Relaxed structures: Fm-3m PbS(110) on R-3m B6As(10-11)

2 cells of PbS(110) on 2 of B6As(10-11), with [001] along [1-210]; the film is strained by +3.2% and +3.1% in the plane and −2.7% along its normal. The learned potential PET-MAD placed the film on the substrate, for up to three pairs of terminations. DFT then relaxed up to 6 Å on each side of the interface, with the rest of the substrate held and the rest of the film rigid, and the same atoms of each slab alone.

The interface (16 As, 96 B, 22 Pb and 22 S atoms), relaxed in r2SCAN+rVV10:
156
Lattice="-3.5378 5.0061 0 -7.0838 -5.0061 0 0 0 53.76" pbc="T T F"
As -6.36 -0.746 6.595
As -4.587 4.26 6.595
B -8.611 1.417 7.541
B -3.3 1.417 7.541
B -7.251 2.381 7.458
B -1.94 2.381 7.458
B -5.266 -1.924 7.872
B -7.105 0.684 7.873
B -1.794 0.684 7.873
B -3.493 3.082 7.872
B -7.905 -3.062 8.742
B -9.067 -1.422 8.741
B -3.756 -1.422 8.741
B -6.132 1.944 8.742
B -6.189 -3.205 8.825
B -8.625 0.242 8.827
B -3.314 0.242 8.827
B -4.416 1.801 8.825
B -5.207 -1.964 9.64
B -7.126 0.757 9.641
B -1.815 0.757 9.641
B -3.434 3.042 9.64
B -3.649 -2.576 10.102
B -1.876 2.43 10.102
B -5.094 -3.599 10.326
B -3.321 1.407 10.326
As -6.187 -0.618 10.728
As -0.876 -0.618 10.728
As -7.966 -1.876 11.685
As -2.655 -1.876 11.685
B -5.508 -3.893 12.046
B -3.735 1.113 12.046
B -6.973 -4.928 12.299
B -5.2 0.078 12.299
B -7.01 -3.26 12.757
B -8.951 -0.513 12.757
B -3.641 -0.513 12.757
B -5.237 1.746 12.757
B -5.508 -2.73 13.547
B -7.95 0.725 13.547
B -2.639 0.725 13.547
B -3.735 2.276 13.547
B -5.105 -1.017 13.695
B -6.201 0.533 13.695
B -0.89 0.533 13.695
B -3.332 3.989 13.695
B -6.973 -3.234 14.486
B -8.914 -0.487 14.486
B -3.604 -0.487 14.486
B -5.2 1.772 14.486
B -5.414 -3.826 14.944
B -3.641 1.18 14.944
B -6.878 -4.861 15.197
B -5.105 0.145 15.197
As -7.958 -1.871 15.557
As -2.648 -1.871 15.557
As -4.428 -3.129 16.532
As -2.655 1.877 16.532
B -5.508 -0.14 16.892
B -0.198 -0.14 16.892
B -6.973 -1.175 17.146
B -1.662 -1.175 17.146
B -5.414 -1.766 17.604
B -7.01 0.493 17.604
B -1.699 0.493 17.604
B -3.641 3.24 17.604
B -7.281 -3.983 18.394
B -9.723 -0.528 18.394
B -4.412 -0.528 18.394
B -5.508 1.023 18.394
B -6.878 -2.27 18.542
B -7.974 -0.719 18.542
B -2.663 -0.719 18.542
B -5.105 2.736 18.542
B -5.377 -1.74 19.332
B -6.973 0.519 19.332
B -1.662 0.519 19.332
B -3.604 3.266 19.332
B -5.414 -0.073 19.79
B -0.103 -0.073 19.79
B -6.878 -1.108 20.044
B -1.567 -1.108 20.044
As -4.416 -3.12 20.405
As -2.644 1.883 20.392
As -6.194 -4.368 21.367
As -4.428 0.624 21.376
B -1.987 -1.403 21.735
B -7.274 -1.382 21.759
B -8.726 -2.41 21.956
B -3.447 -2.433 22.009
B -8.787 -0.742 22.439
B -7.171 -3.014 22.454
B -3.484 -0.757 22.459
B -5.419 1.974 22.457
B -1.97 -0.233 23.21
B -4.42 3.227 23.2
B -6.198 -1.788 23.316
B -7.308 -0.229 23.3
B -1.565 1.466 23.318
B -2.69 3.048 23.306
B -4.439 -1.947 23.414
B -6.861 1.477 23.413
B -7.178 -3.047 24.201
B -8.834 -0.73 24.179
B -3.426 -0.684 24.197
B -5.312 2.009 24.195
B -5.37 3.707 24.62
B -8.729 -2.394 24.709
B -7.315 -1.385 24.663
B -3.311 -2.335 24.812
As -6.238 -4.401 25.44
As -4.176 0.783 25.391
S -4.442 4.301 26.137
Pb -6.389 -0.274 26.498
S -7.337 2.302 26.606
Pb -2.16 1.851 26.947
Pb -5.959 -3.687 28.815
Pb -2.524 -1.215 28.781
S -7.57 -0.872 28.766
S -4.467 1.665 29.083
S -4.37 -2.265 30.712
S -0.523 0.161 30.825
Pb -6.004 0.214 30.868
Pb -2.606 2.678 30.855
Pb -5.979 -3.492 32.95
S -7.748 -0.989 32.95
Pb -2.437 -0.989 32.95
S -4.206 1.514 32.95
S -4.208 -2.241 34.995
Pb -5.977 0.262 34.995
S -0.666 0.262 34.995
Pb -2.435 2.765 34.995
Pb -5.979 -3.492 37.041
S -7.748 -0.989 37.041
Pb -2.437 -0.989 37.041
S -4.206 1.514 37.041
S -4.208 -2.241 39.087
Pb -5.977 0.262 39.087
S -0.666 0.262 39.087
Pb -2.435 2.765 39.087
Pb -5.979 -3.492 41.133
S -7.748 -0.989 41.133
Pb -2.437 -0.989 41.133
S -4.206 1.514 41.133
S -4.093 -2.407 43.086
S -0.551 0.096 43.086
Pb -6.059 0.384 43.114
Pb -2.517 2.887 43.114
Pb -6.031 -3.423 45.373
S -7.823 -0.894 45.434
Pb -2.489 -0.92 45.373
S -4.281 1.609 45.434
S -4.159 -2.311 47.156
S -0.617 0.192 47.156
Pb -6.175 0.538 47.218
Pb -2.634 3.041 47.218

The strained slab of Fm-3m PbS(110) alone (22 Pb and 22 S atoms), relaxed in r2SCAN+rVV10:
44
Lattice="-3.5378 5.0061 0 -7.0838 -5.0061 0 0 0 33.6" pbc="T T F"
Pb -7.053 0.649 6.637
Pb -3.51 3.153 6.635
S -5.033 -2.21 6.698
S -1.491 0.294 6.695
S -8.685 -0.801 8.415
S -5.141 1.704 8.414
Pb -6.926 -3.289 8.481
Pb -3.382 -0.787 8.48
S -4.955 -2.319 10.745
S -1.414 0.185 10.745
Pb -6.93 0.478 10.722
Pb -3.388 2.981 10.723
Pb -6.843 -3.403 12.709
S -8.612 -0.9 12.709
Pb -3.301 -0.9 12.709
S -5.07 1.603 12.709
S -5.072 -2.152 14.755
Pb -6.841 0.351 14.755
S -1.53 0.351 14.755
Pb -3.299 2.854 14.755
Pb -6.843 -3.403 16.801
S -8.612 -0.9 16.801
Pb -3.301 -0.9 16.801
S -5.07 1.603 16.801
S -5.072 -2.152 18.846
Pb -6.841 0.351 18.846
S -1.53 0.351 18.846
Pb -3.299 2.854 18.846
Pb -6.843 -3.403 20.892
S -8.612 -0.9 20.892
Pb -3.301 -0.9 20.892
S -5.07 1.603 20.892
S -4.957 -2.318 22.846
S -1.415 0.185 22.846
Pb -6.923 0.473 22.873
Pb -3.381 2.976 22.873
Pb -6.896 -3.334 25.132
Pb -3.354 -0.831 25.132
S -8.688 -0.805 25.193
S -5.146 1.698 25.193
S -5.023 -2.222 26.915
S -1.481 0.281 26.915
Pb -7.04 0.627 26.977
Pb -3.498 3.13 26.977
